Relaxed structures from a DFT study of the reaction MoO2Cl2 → MoO2Cl* + Cl* (dissociative adsorption) on bare hexagonal La2O3(0001)

They can include metastable forms and reference structures, such as a clean host or a free molecule. Learned potentials proposed many of the starting structures, and made any amorphous part.

A slab (Cl2La36MoO56), relaxed in r2SCAN+rVV10 with the first 45 atoms held:
95
Lattice="11.7859 0 0 -5.893 10.2069 0 0 0 27.5" pbc="T T F"
O 1.963 1.134 6
O 5.891 1.134 6
O 9.82 1.134 6
O -0.001 4.536 6
O 3.927 4.536 6
O 7.856 4.536 6
O -1.966 7.938 6
O 1.963 7.938 6
O 5.891 7.938 6
La -0.001 2.267 6.603
La 3.928 2.267 6.603
La 7.856 2.267 6.603
La -1.965 5.67 6.603
La 1.963 5.67 6.603
La 5.892 5.67 6.603
La -3.93 9.072 6.603
La -0.001 9.072 6.603
La 3.928 9.072 6.603
O 3.926 0 8.106
O 7.855 0 8.106
O 11.784 0 8.106
O 1.962 3.402 8.106
O 5.891 3.402 8.106
O 9.819 3.402 8.106
O -0.002 6.805 8.106
O 3.926 6.805 8.106
O 7.855 6.805 8.106
La 1.96 1.131 9.585
La 5.888 1.131 9.585
La 9.817 1.131 9.585
La -0.005 4.533 9.585
La 3.924 4.533 9.585
La 7.853 4.533 9.585
La -1.969 7.936 9.585
La 1.96 7.936 9.585
La 5.888 7.936 9.585
O -0.004 2.265 10.241
O 3.924 2.265 10.241
O 7.853 2.265 10.241
O -1.968 5.668 10.241
O 1.96 5.668 10.241
O 5.889 5.668 10.241
O -3.933 9.07 10.241
O -0.004 9.07 10.241
O 3.924 9.07 10.241
O 1.955 1.068 11.986
O 5.924 1.149 12.02
O 9.793 1.15 12.015
O -2.005 7.951 11.997
O 5.923 7.956 11.992
O -0.008 4.548 12.111
O 7.864 4.524 12.054
O 3.908 4.565 12.068
O 1.961 7.891 12.091
La 0.023 2.223 12.677
La 3.909 2.256 12.698
La 7.855 2.258 12.678
La 1.963 5.64 12.736
La -1.985 5.715 12.672
La 5.891 5.698 12.69
La -3.937 9.063 12.693
La -0.023 9.085 12.668
La 3.948 9.077 12.706
O 1.969 3.068 14.062
O 11.62 0.024 14.234
O 4.039 0.062 14.162
O -1.932 3.36 14.242
O 5.823 3.445 14.209
O 7.805 6.787 14.17
O -0.203 6.995 14.152
O 4.18 7.016 14.229
O 1.992 10.108 14.224
O 1.926 5.581 15.383
La 1.84 7.906 15.546
La -0.101 4.5 15.56
La 5.873 1.124 15.703
La 1.988 1.204 15.698
La 9.857 1.28 15.727
La 4.026 4.55 15.739
La 7.866 4.532 15.656
La -1.93 7.949 15.692
La 5.988 7.863 15.72
O -3.891 9.107 16.088
O 7.837 2.275 16.219
O 0.036 2.349 16.29
O 5.984 5.64 16.306
O -1.969 5.671 16.264
O 0.022 9.063 16.345
O 3.952 2.308 16.352
O 3.773 9.128 16.57
Cl 3.155 6.704 17.991
O 10.239 0.717 18.356
O 5.758 8.563 18.405
Mo 4.178 9.213 18.361
Cl 2.967 9.001 20.289

A slab (Cl2La36MoO56), relaxed in r2SCAN+rVV10 with the first 45 atoms held:
95
Lattice="11.7859 0 0 -5.893 10.2069 0 0 0 27.5" pbc="T T F"
O 1.963 1.134 6
O 5.892 1.134 6
O 9.82 1.134 6
O -0.001 4.536 6
O 3.927 4.536 6
O 7.856 4.536 6
O -1.966 7.938 6
O 1.963 7.938 6
O 5.892 7.938 6
La -0.001 2.267 6.603
La 3.928 2.267 6.603
La 7.856 2.267 6.603
La -1.965 5.67 6.603
La 1.963 5.67 6.603
La 5.892 5.67 6.603
La -3.93 9.072 6.603
La -0.001 9.072 6.603
La 3.928 9.072 6.603
O 3.926 0 8.106
O 7.855 0 8.106
O 11.784 0 8.106
O 1.962 3.402 8.106
O 5.891 3.402 8.106
O 9.82 3.402 8.106
O -0.002 6.805 8.106
O 3.926 6.805 8.106
O 7.855 6.805 8.106
La 1.96 1.131 9.585
La 5.888 1.131 9.585
La 9.817 1.131 9.585
La -0.005 4.533 9.585
La 3.924 4.533 9.585
La 7.853 4.533 9.585
La -1.969 7.936 9.585
La 1.96 7.936 9.585
La 5.888 7.936 9.585
O -0.004 2.265 10.241
O 3.924 2.265 10.241
O 7.853 2.265 10.241
O -1.968 5.668 10.241
O 1.96 5.668 10.241
O 5.889 5.668 10.241
O -3.933 9.07 10.241
O -0.004 9.07 10.241
O 3.924 9.07 10.241
O 1.93 1.114 12.032
O 5.916 1.122 12.02
O 9.823 1.148 12.012
O -0.01 4.528 12.049
O 7.855 4.534 12.027
O 3.931 4.561 12.019
O -1.976 7.934 12.049
O 1.94 7.925 12.032
O 5.906 7.932 12.012
La -0.007 2.258 12.689
La 3.924 2.265 12.679
La 7.861 2.262 12.681
La -1.977 5.663 12.673
La 1.969 5.66 12.681
La 5.89 5.677 12.68
La -3.941 9.071 12.689
La -0.006 9.082 12.681
La 3.926 9.071 12.7
O 3.939 0.084 14.098
O 2.044 3.37 14.098
O 5.866 3.385 14.15
O 9.784 3.376 14.173
O -0.016 6.794 14.168
O 7.816 6.786 14.173
O 3.944 6.896 14.198
O 5.757 10.127 14.208
O 2.053 10.174 14.198
La 2.008 1.158 15.639
La -0.023 4.55 15.621
La -1.965 7.912 15.621
La 1.858 7.877 15.647
La 5.881 1.149 15.659
La 9.825 1.233 15.692
La 3.935 4.518 15.658
La 7.847 4.53 15.665
La 5.981 7.891 15.692
O 0.046 2.308 16.097
O 1.947 5.622 16.142
O -3.871 9.092 16.099
O -0.051 9.082 16.139
O 7.837 2.28 16.235
O 5.894 5.646 16.234
O -1.978 5.662 16.241
O 3.937 2.273 16.294
O 3.85 9.027 16.556
O 10.274 0.768 18.218
O 5.801 8.511 18.219
Mo 4.263 9.265 18.4
Cl 2.147 8.047 18.606
Cl 4.127 9.188 20.709

A slab (Cl2La36MoO56), relaxed in r2SCAN+rVV10 with the first 45 atoms held:
95
Lattice="11.7859 0 0 -5.893 10.2069 0 0 0 27.5" pbc="T T F"
O 1.963 1.134 6
O 5.891 1.134 6
O 9.82 1.134 6
O -0.001 4.536 6
O 3.927 4.536 6
O 7.856 4.536 6
O -1.966 7.938 6
O 1.963 7.938 6
O 5.891 7.938 6
La -0.001 2.267 6.603
La 3.928 2.267 6.603
La 7.856 2.267 6.603
La -1.965 5.67 6.603
La 1.963 5.67 6.603
La 5.892 5.67 6.603
La -3.93 9.072 6.603
La -0.001 9.072 6.603
La 3.928 9.072 6.603
O 3.926 0 8.106
O 7.855 0 8.106
O 11.784 0 8.106
O 1.962 3.402 8.106
O 5.891 3.402 8.106
O 9.819 3.402 8.106
O -0.002 6.805 8.106
O 3.926 6.805 8.106
O 7.855 6.805 8.106
La 1.96 1.131 9.585
La 5.888 1.131 9.585
La 9.817 1.131 9.585
La -0.005 4.533 9.585
La 3.924 4.533 9.585
La 7.853 4.533 9.585
La -1.969 7.936 9.585
La 1.96 7.936 9.585
La 5.888 7.936 9.585
O -0.004 2.265 10.241
O 3.924 2.265 10.241
O 7.853 2.265 10.241
O -1.968 5.668 10.241
O 1.96 5.668 10.241
O 5.889 5.668 10.241
O -3.933 9.07 10.241
O -0.004 9.07 10.241
O 3.924 9.07 10.241
O 1.927 1.075 11.975
O 5.931 1.14 12.046
O 9.818 1.136 11.989
O -1.994 7.922 12.011
O 5.926 7.97 11.961
O 7.88 4.53 12.078
O -0.023 4.557 12.118
O 3.902 4.563 12.092
O 1.946 7.905 12.1
La 0.01 2.247 12.689
La 3.878 2.227 12.675
La 7.895 2.249 12.659
La -1.982 5.706 12.735
La 1.952 5.651 12.74
La 5.891 5.732 12.66
La -3.919 9.064 12.693
La -0.051 9.079 12.679
La 3.952 9.069 12.71
O 3.934 0.079 14.074
O 1.966 3.078 14.071
O 9.836 3.2 14.221
O 5.849 3.44 14.224
O 7.686 6.833 14.153
O -0.144 7.008 14.172
O 4.224 7.041 14.201
O 2.136 10.143 14.273
O 5.733 10.167 14.317
O 2.035 5.6 15.377
La 5.873 1.195 15.644
La 4.041 4.487 15.598
La 7.774 4.492 15.63
La 1.768 7.906 15.556
La 1.978 1.162 15.695
La 9.829 1.275 15.703
La -0.033 4.523 15.703
La 6.034 7.861 15.679
La -1.881 7.909 15.819
O -2.071 5.595 15.953
O -3.832 9.077 16.164
O -0.007 9.213 16.17
O 0.031 2.326 16.308
O 3.931 2.294 16.326
O 7.833 2.277 16.29
O 5.897 5.641 16.368
O 3.737 8.888 16.839
Cl 0.323 6.573 17.8
O 10.256 0.775 18.489
O 5.902 8.655 18.501
Mo 4.31 9.274 18.493
Cl 3.012 8.42 20.127

A slab (Cl2La36MoO56), relaxed in r2SCAN+rVV10 with the first 45 atoms held:
95
Lattice="11.7859 0 0 -5.893 10.2069 0 0 0 27.5" pbc="T T F"
O 1.963 1.134 6
O 5.891 1.134 6
O 9.82 1.134 6
O -0.001 4.536 6
O 3.927 4.536 6
O 7.856 4.536 6
O -1.966 7.938 6
O 1.963 7.938 6
O 5.891 7.938 6
La -0.001 2.267 6.603
La 3.928 2.267 6.603
La 7.856 2.267 6.603
La -1.965 5.67 6.603
La 1.963 5.67 6.603
La 5.892 5.67 6.603
La -3.93 9.072 6.603
La -0.001 9.072 6.603
La 3.928 9.072 6.603
O 3.926 0 8.106
O 7.855 0 8.106
O 11.784 0 8.106
O 1.962 3.402 8.106
O 5.891 3.402 8.106
O 9.819 3.402 8.106
O -0.002 6.805 8.106
O 3.926 6.805 8.106
O 7.855 6.805 8.106
La 1.96 1.131 9.585
La 5.888 1.131 9.585
La 9.817 1.131 9.585
La -0.005 4.533 9.585
La 3.924 4.533 9.585
La 7.853 4.533 9.585
La -1.969 7.936 9.585
La 1.96 7.936 9.585
La 5.888 7.936 9.585
O -0.004 2.265 10.241
O 3.924 2.265 10.241
O 7.853 2.265 10.241
O -1.968 5.668 10.241
O 1.96 5.668 10.241
O 5.889 5.668 10.241
O -3.933 9.07 10.241
O -0.004 9.07 10.241
O 3.924 9.07 10.241
O 1.921 1.147 11.968
O 9.833 1.16 11.989
O 0.005 4.504 11.989
O 5.895 7.9 12.038
O 5.915 1.084 12.068
O 7.843 4.543 12.076
O 3.934 4.579 12.071
O -1.954 7.939 12.073
O 1.927 7.95 12.06
La 3.914 2.244 12.701
La 7.862 2.245 12.685
La 0 2.257 12.67
La -1.92 5.655 12.664
La 1.925 5.676 12.693
La 5.888 5.662 12.675
La -3.936 9.117 12.664
La 3.93 9.092 12.705
La -0.015 9.055 12.759
O 3.671 0.139 14.083
O -0.003 6.576 14.081
O 8.175 0.083 14.24
O 5.843 3.291 14.163
O -1.938 3.376 14.179
O 2.005 3.357 14.172
O -3.906 6.884 14.221
O 5.852 10.141 14.213
O 3.839 7.062 14.311
O -0.048 9.056 15.458
La 7.873 4.577 15.6
La -2.037 7.897 15.584
La 6.044 7.898 15.644
La 1.987 1.134 15.698
La 5.94 1.204 15.745
La 9.782 1.265 15.688
La -0.019 4.523 15.665
La 3.899 4.485 15.673
La 1.942 7.887 15.713
O 5.874 5.635 16.073
O 7.865 2.414 16.21
O 1.934 5.643 16.185
O -0.003 2.268 16.267
O -1.968 5.685 16.268
O -3.876 9.073 16.3
O 3.957 2.266 16.354
O 4.105 9.132 16.69
Cl 1.608 9.961 17.961
O 5.654 7.802 18.369
Mo 4.107 8.538 18.416
O 2.995 7.252 18.477
Cl 4.223 9.928 20.21

A slab (Cl2La36MoO56), relaxed in r2SCAN+rVV10 with the first 45 atoms held:
95
Lattice="11.7859 0 0 -5.893 10.2069 0 0 0 27.5" pbc="T T F"
O 1.963 1.134 6
O 5.892 1.134 6
O 9.82 1.134 6
O -0.001 4.536 6
O 3.927 4.536 6
O 7.856 4.536 6
O -1.966 7.938 6
O 1.963 7.938 6
O 5.892 7.938 6
La -0.001 2.267 6.603
La 3.928 2.267 6.603
La 7.856 2.267 6.603
La -1.965 5.67 6.603
La 1.963 5.67 6.603
La 5.892 5.67 6.603
La -3.93 9.072 6.603
La -0.001 9.072 6.603
La 3.928 9.072 6.603
O 3.926 0 8.106
O 7.855 0 8.106
O 11.784 0 8.106
O 1.962 3.402 8.106
O 5.891 3.402 8.106
O 9.82 3.402 8.106
O -0.002 6.805 8.106
O 3.926 6.805 8.106
O 7.855 6.805 8.106
La 1.96 1.131 9.585
La 5.888 1.131 9.585
La 9.817 1.131 9.585
La -0.005 4.533 9.585
La 3.924 4.533 9.585
La 7.853 4.533 9.585
La -1.969 7.936 9.585
La 1.96 7.936 9.585
La 5.888 7.936 9.585
O -0.004 2.265 10.241
O 3.924 2.265 10.241
O 7.853 2.265 10.241
O -1.968 5.668 10.241
O 1.96 5.668 10.241
O 5.889 5.668 10.241
O -3.933 9.07 10.241
O -0.004 9.07 10.241
O 3.924 9.07 10.241
O 9.86 1.131 11.946
O 1.906 1.139 11.984
O -0.031 4.522 12.032
O 3.96 4.548 12.048
O 5.876 7.939 11.975
O 1.938 7.951 12.045
O 5.887 1.096 12.1
O 7.871 4.567 12.109
O -1.949 7.904 12.165
La 3.868 2.243 12.68
La 7.911 2.226 12.66
La -0.017 2.272 12.689
La 1.96 5.644 12.668
La 5.893 5.721 12.659
La -3.959 9.089 12.69
La 0.01 9.063 12.744
La 3.924 9.091 12.703
La -1.934 5.634 12.773
O 3.639 0.144 14.116
O 9.773 3.139 14.123
O 2.013 3.4 14.128
O 8.171 0.124 14.18
O 5.917 3.364 14.235
O 0.241 6.643 14.157
O 7.589 6.988 14.206
O 3.907 6.965 14.281
O 5.776 10.101 14.313
O -0.03 9.179 15.478
La 5.898 1.259 15.61
La 7.745 4.483 15.598
O -2.067 5.627 15.566
La 1.819 7.769 15.622
La 1.985 1.139 15.718
La 9.818 1.288 15.674
La 3.954 4.502 15.66
La 5.995 7.892 15.718
La -2.021 7.968 15.652
La 0.05 4.604 15.776
O 0.034 2.348 16.205
O 3.948 2.265 16.331
O 2.081 5.588 16.268
O 5.89 5.651 16.302
O -3.884 9.079 16.343
O 7.832 2.302 16.365
O 3.697 9.023 16.836
Cl -0.24 7.013 17.768
Mo 4.263 9.3 18.519
O 10.4 0.78 18.583
O 5.769 8.497 18.559
Cl 2.79 8.545 20.056
